Relaxed structures from a DFT study of CH2CHCH adsorbed on Si-terminated tetragonal WSi2(112)

They can include metastable forms and reference structures, such as a clean host or a free molecule. Learned potentials proposed many of the starting structures, and made any amorphous part.

A slab (C3H4Si60W24), relaxed in rev-vdW-DF2 with the first 48 atoms held:
91
Lattice="12.8777 0 0 -3.2607 9.6582 0 0 0 25" pbc="T T F"
Si 3.079 3.092 6
Si 9.518 3.092 6
Si -0.154 6.311 6
Si 6.285 6.311 6
Si 3.051 9.531 6
Si 9.49 9.531 6
Si 5.51 2.3 6.67
Si 11.949 2.3 6.67
Si 2.276 5.519 6.67
Si 8.715 5.519 6.67
Si -0.957 8.739 6.67
Si 5.482 8.739 6.67
W 1.479 1.485 7.322
W 7.918 1.485 7.322
W 4.685 4.705 7.322
W 11.124 4.705 7.322
W 1.451 7.924 7.322
W 7.89 7.924 7.322
Si 3.887 0.671 7.973
Si 10.326 0.671 7.973
Si 0.654 3.89 7.973
Si 7.093 3.89 7.973
Si 3.86 7.109 7.973
Si 10.299 7.109 7.973
Si 3.085 3.098 8.643
Si 9.524 3.098 8.643
Si -0.148 6.317 8.643
Si 6.29 6.317 8.643
Si 3.057 9.537 8.643
Si 9.496 9.537 8.643
W 5.493 2.283 9.294
W 11.932 2.283 9.294
W 2.26 5.503 9.294
W 8.699 5.503 9.294
W -0.973 8.722 9.294
W 5.465 8.722 9.294
Si 1.462 1.468 9.946
Si 7.901 1.468 9.946
Si 4.668 4.688 9.946
Si 11.107 4.688 9.946
Si 1.435 7.907 9.946
Si 7.874 7.907 9.946
Si 3.893 0.676 10.616
Si 10.332 0.676 10.616
Si 0.66 3.896 10.616
Si 7.099 3.896 10.616
Si 3.866 7.115 10.616
Si 10.304 7.115 10.616
W 3.057 9.539 11.243
W 3.07 3.083 11.276
W 9.528 3.099 11.309
W -0.14 6.321 11.317
W 6.29 6.311 11.297
W 9.483 9.54 11.278
Si 5.495 2.288 11.886
Si 11.948 2.28 11.913
Si 2.309 5.453 11.887
Si 8.7 5.505 11.901
Si 5.47 8.72 11.886
Si -1.028 8.794 11.881
Si 11.112 4.715 12.494
Si 1.532 8 12.5
Si 7.859 1.438 12.738
Si 4.632 4.689 12.83
Si 7.874 7.908 12.755
Si 1.458 1.44 12.852
W 10.313 7.096 13.146
W 3.921 0.681 13.172
W 10.336 0.669 13.154
W 0.619 3.922 13.21
W 7.13 3.893 13.179
W 3.865 7.146 13.183
Si 2.965 3.088 13.931
Si 6.242 6.297 13.915
Si 3.01 9.545 13.891
Si 9.483 9.453 13.929
Si 9.37 2.939 13.955
Si 1.594 6.146 14.138
Si -0.325 8.023 14.106
Si 11.934 2.348 14.443
Si 5.396 2.506 14.364
Si 5.401 8.911 14.367
Si 8.605 5.721 14.495
Si -1.051 5.512 14.61
C 10.576 3.249 15.469
C 10.759 4.661 16.02
H 10.141 2.542 16.203
C 9.39 5.364 16.227
H 9.525 6.336 16.73
H 8.73 4.737 16.851
H -1.554 4.64 16.97

A slab (C3H4Si60W24), relaxed in rev-vdW-DF2 with the first 48 atoms held:
91
Lattice="12.8777 0 0 -3.2607 9.6582 0 0 0 25" pbc="T T F"
Si 3.079 3.092 6
Si 9.518 3.092 6
Si -0.154 6.311 6
Si 6.285 6.311 6
Si 3.051 9.531 6
Si 9.49 9.531 6
Si 5.51 2.3 6.67
Si 11.949 2.3 6.67
Si 2.276 5.519 6.67
Si 8.715 5.519 6.67
Si -0.957 8.739 6.67
Si 5.482 8.739 6.67
W 1.479 1.485 7.322
W 7.918 1.485 7.322
W 4.685 4.705 7.322
W 11.124 4.705 7.322
W 1.451 7.924 7.322
W 7.89 7.924 7.322
Si 3.887 0.671 7.973
Si 10.326 0.671 7.973
Si 0.654 3.89 7.973
Si 7.093 3.89 7.973
Si 3.86 7.109 7.973
Si 10.299 7.109 7.973
Si 3.085 3.098 8.643
Si 9.524 3.098 8.643
Si -0.148 6.317 8.643
Si 6.29 6.317 8.643
Si 3.057 9.537 8.643
Si 9.496 9.537 8.643
W 5.493 2.283 9.294
W 11.932 2.283 9.294
W 2.26 5.503 9.294
W 8.699 5.503 9.294
W -0.973 8.722 9.294
W 5.465 8.722 9.294
Si 1.462 1.468 9.946
Si 7.901 1.468 9.946
Si 4.668 4.688 9.946
Si 11.107 4.688 9.946
Si 1.435 7.907 9.946
Si 7.874 7.907 9.946
Si 3.893 0.676 10.616
Si 10.332 0.676 10.616
Si 0.66 3.896 10.616
Si 7.099 3.896 10.616
Si 3.866 7.115 10.616
Si 10.304 7.115 10.616
W 3.073 3.087 11.268
W 9.514 3.093 11.265
W -0.153 6.305 11.268
W 6.287 6.296 11.275
W 3.054 9.54 11.297
W 9.483 9.527 11.274
Si 5.495 2.309 11.881
Si 11.943 2.294 11.881
Si 2.274 5.516 11.882
Si 8.701 5.511 11.904
Si -0.967 8.731 11.876
Si 5.477 8.74 11.885
Si 11.149 4.72 12.687
Si 7.893 7.894 12.742
Si 1.458 1.448 12.751
Si 7.901 1.454 12.779
Si 4.661 4.667 12.752
Si 1.427 7.88 12.759
W 3.895 0.697 13.176
W 10.355 0.708 13.186
W 0.677 3.923 13.18
W 3.899 7.133 13.185
W 10.331 7.138 13.187
W 7.11 3.917 13.252
Si 9.592 3.084 13.805
Si 3.073 3.047 13.879
Si -0.146 6.268 13.898
Si 6.321 6.274 13.85
Si 3.061 9.424 13.903
Si 9.489 9.464 13.897
Si 5.702 2.013 14.385
Si -0.667 2.167 14.393
Si 2.482 5.426 14.393
Si 5.78 8.592 14.393
Si -0.784 8.66 14.361
Si 9.034 5.372 14.533
C 6.259 3.397 15.47
H 8.238 2.662 15.819
C 7.622 3.568 15.765
H 5.534 4.149 15.801
C 8.293 4.82 16.253
H 7.579 5.578 16.607
H 9.053 4.63 17.024

A slab (C3H4Si60W24), relaxed in rev-vdW-DF2 with the first 48 atoms held:
91
Lattice="12.8777 0 0 -3.2607 9.6582 0 0 0 25" pbc="T T F"
Si 3.079 3.092 6
Si 9.518 3.092 6
Si -0.154 6.311 6
Si 6.285 6.311 6
Si 3.051 9.531 6
Si 9.49 9.531 6
Si 5.51 2.3 6.67
Si 11.949 2.3 6.67
Si 2.276 5.519 6.67
Si 8.715 5.519 6.67
Si -0.957 8.739 6.67
Si 5.482 8.739 6.67
W 1.479 1.485 7.322
W 7.918 1.485 7.322
W 4.685 4.705 7.322
W 11.124 4.705 7.322
W 1.451 7.924 7.322
W 7.89 7.924 7.322
Si 3.887 0.671 7.973
Si 10.326 0.671 7.973
Si 0.654 3.89 7.973
Si 7.093 3.89 7.973
Si 3.86 7.109 7.973
Si 10.299 7.109 7.973
Si 3.085 3.098 8.643
Si 9.524 3.098 8.643
Si -0.148 6.317 8.643
Si 6.29 6.317 8.643
Si 3.057 9.537 8.643
Si 9.496 9.537 8.643
W 5.493 2.283 9.294
W 11.932 2.283 9.294
W 2.26 5.503 9.294
W 8.699 5.503 9.294
W -0.973 8.722 9.294
W 5.465 8.722 9.294
Si 1.462 1.468 9.946
Si 7.901 1.468 9.946
Si 4.668 4.688 9.946
Si 11.107 4.688 9.946
Si 1.435 7.907 9.946
Si 7.874 7.907 9.946
Si 3.893 0.676 10.616
Si 10.332 0.676 10.616
Si 0.66 3.896 10.616
Si 7.099 3.896 10.616
Si 3.866 7.115 10.616
Si 10.304 7.115 10.616
W 3.075 3.088 11.264
W 9.514 3.101 11.269
W -0.162 6.308 11.274
W 6.287 6.308 11.264
W 3.05 9.527 11.276
W 9.497 9.524 11.255
Si 5.503 2.304 11.879
Si 11.911 2.308 11.861
Si 2.283 5.518 11.88
Si 8.704 5.522 11.877
Si -0.953 8.694 11.875
Si 5.475 8.738 11.884
Si 1.505 1.512 12.591
Si 7.896 7.919 12.662
Si 7.914 1.441 12.78
Si 4.661 4.679 12.829
Si 11.123 4.669 12.774
Si 1.406 7.907 12.829
W 10.367 0.679 13.144
W 3.898 0.706 13.186
W 0.69 3.909 13.181
W 7.128 3.915 13.181
W 3.891 7.137 13.178
W 10.305 7.152 13.196
Si 9.544 2.982 13.906
Si 3.083 3.095 13.883
Si -0.213 6.312 13.91
Si 6.301 6.274 13.855
Si 3.067 9.467 13.899
Si -0.525 1.95 14.229
Si -1.33 9.167 14.256
Si 5.691 2.213 14.367
Si 8.99 5.338 14.354
Si 2.251 5.652 14.367
Si 5.822 8.579 14.505
Si 9.023 9.133 14.547
C 8.618 8.737 16.338
C 6.013 8.666 16.403
H 5.548 9.615 16.734
H 5.408 7.865 16.863
C 7.421 8.585 16.944
H 9.498 8.589 16.979
H 7.446 8.349 18.017

A slab (C3H4Si60W24), relaxed in rev-vdW-DF2 with the first 48 atoms held:
91
Lattice="12.8777 0 0 -3.2607 9.6582 0 0 0 25" pbc="T T F"
Si 3.079 3.092 6
Si 9.518 3.092 6
Si -0.154 6.311 6
Si 6.285 6.311 6
Si 3.051 9.531 6
Si 9.49 9.531 6
Si 5.51 2.3 6.67
Si 11.949 2.3 6.67
Si 2.276 5.519 6.67
Si 8.715 5.519 6.67
Si -0.957 8.739 6.67
Si 5.482 8.739 6.67
W 1.479 1.485 7.322
W 7.918 1.485 7.322
W 4.685 4.705 7.322
W 11.124 4.705 7.322
W 1.451 7.924 7.322
W 7.89 7.924 7.322
Si 3.887 0.671 7.973
Si 10.326 0.671 7.973
Si 0.654 3.89 7.973
Si 7.093 3.89 7.973
Si 3.86 7.109 7.973
Si 10.299 7.109 7.973
Si 3.085 3.098 8.643
Si 9.524 3.098 8.643
Si -0.148 6.317 8.643
Si 6.29 6.317 8.643
Si 3.057 9.537 8.643
Si 9.496 9.537 8.643
W 5.493 2.283 9.294
W 11.932 2.283 9.294
W 2.26 5.503 9.294
W 8.699 5.503 9.294
W -0.973 8.722 9.294
W 5.465 8.722 9.294
Si 1.462 1.468 9.946
Si 7.901 1.468 9.946
Si 4.668 4.688 9.946
Si 11.107 4.688 9.946
Si 1.435 7.907 9.946
Si 7.874 7.907 9.946
Si 3.893 0.676 10.616
Si 10.332 0.676 10.616
Si 0.66 3.896 10.616
Si 7.099 3.896 10.616
Si 3.866 7.115 10.616
Si 10.304 7.115 10.616
W 3.076 3.09 11.24
W 9.52 3.089 11.264
W -0.15 6.308 11.279
W 6.285 6.313 11.259
W 3.044 9.535 11.273
W 9.491 9.529 11.269
Si 5.524 2.28 11.879
Si 11.934 2.315 11.877
Si 2.26 5.527 11.884
Si 8.718 5.52 11.878
Si -0.956 8.732 11.873
Si 5.485 8.744 11.874
Si 1.441 1.42 12.716
Si 4.673 4.685 12.698
Si 7.878 1.474 12.821
Si 11.1 4.677 12.79
Si 1.463 7.88 12.795
Si 7.864 7.902 12.774
W 3.914 0.712 13.186
W 10.355 0.705 13.18
W 0.695 3.917 13.195
W 7.099 3.926 13.169
W 3.901 7.122 13.167
W 10.331 7.138 13.177
Si 2.993 2.985 13.778
Si 9.5 3.067 13.88
Si -0.128 6.24 13.913
Si 6.279 6.303 13.878
Si 3.013 9.535 13.905
Si 9.489 9.465 13.896
Si -0.685 2.179 14.36
Si 8.768 5.537 14.366
Si -0.695 8.609 14.351
Si 5.477 8.806 14.353
Si 5.328 2.681 14.529
Si 2.829 5.252 14.552
C 3.345 5.01 16.347
C 4.933 2.902 16.404
H 4.342 2.01 16.69
C 4.212 4.137 16.91
H 5.886 2.814 16.955
H 2.978 5.795 17.023
H 4.434 4.32 17.971

A slab (C3H4Si60W24), relaxed in rev-vdW-DF2 with the first 48 atoms held:
91
Lattice="12.8777 0 0 -3.2607 9.6582 0 0 0 25" pbc="T T F"
Si 3.079 3.092 6
Si 9.518 3.092 6
Si -0.154 6.311 6
Si 6.285 6.311 6
Si 3.051 9.531 6
Si 9.49 9.531 6
Si 5.51 2.3 6.67
Si 11.949 2.3 6.67
Si 2.276 5.519 6.67
Si 8.715 5.519 6.67
Si -0.957 8.739 6.67
Si 5.482 8.739 6.67
W 1.479 1.485 7.322
W 7.918 1.485 7.322
W 4.685 4.705 7.322
W 11.124 4.705 7.322
W 1.451 7.924 7.322
W 7.89 7.924 7.322
Si 3.887 0.671 7.973
Si 10.326 0.671 7.973
Si 0.654 3.89 7.973
Si 7.093 3.89 7.973
Si 3.86 7.109 7.973
Si 10.299 7.109 7.973
Si 3.085 3.098 8.643
Si 9.524 3.098 8.643
Si -0.148 6.317 8.643
Si 6.29 6.317 8.643
Si 3.057 9.537 8.643
Si 9.496 9.537 8.643
W 5.493 2.283 9.294
W 11.932 2.283 9.294
W 2.26 5.503 9.294
W 8.699 5.503 9.294
W -0.973 8.722 9.294
W 5.465 8.722 9.294
Si 1.462 1.468 9.946
Si 7.901 1.468 9.946
Si 4.668 4.688 9.946
Si 11.107 4.688 9.946
Si 1.435 7.907 9.946
Si 7.874 7.907 9.946
Si 3.893 0.676 10.616
Si 10.332 0.676 10.616
Si 0.66 3.896 10.616
Si 7.099 3.896 10.616
Si 3.866 7.115 10.616
Si 10.304 7.115 10.616
W 3.074 3.094 11.265
W 9.511 3.099 11.26
W -0.153 6.314 11.261
W 6.269 6.306 11.308
W 3.054 9.525 11.287
W 9.502 9.529 11.258
Si 5.498 2.293 11.879
Si 11.954 2.307 11.872
Si 2.272 5.516 11.906
Si 8.704 5.534 11.891
Si -0.958 8.737 11.873
Si 5.495 8.697 11.924
Si 7.902 1.498 12.671
Si 4.651 4.694 12.691
Si 11.099 4.685 12.73
Si 1.426 7.9 12.745
Si 1.453 1.468 12.756
Si 7.834 7.917 12.878
W 10.37 0.74 13.145
W 3.922 0.707 13.187
W 0.664 3.911 13.163
W 7.138 3.89 13.156
W 10.338 7.146 13.17
W 3.857 7.139 13.265
Si 3.035 3.141 13.875
Si 9.507 3.087 13.87
Si -0.225 6.312 13.872
Si 2.98 9.501 13.89
Si 9.457 9.526 13.869
Si 6.458 6.219 13.995
Si 11.982 2.362 14.383
Si 5.418 2.507 14.378
Si 8.867 5.49 14.415
Si 2.067 5.702 14.432
Si -0.991 8.878 14.381
Si 5.298 9.268 14.436
C 5.06 6.248 15.221
H 4.618 5.266 15.438
C 4.59 7.287 16.014
C 5.292 8.579 16.212
H 3.7 7.085 16.625
H 6.331 8.442 16.551
H 4.768 9.254 16.902
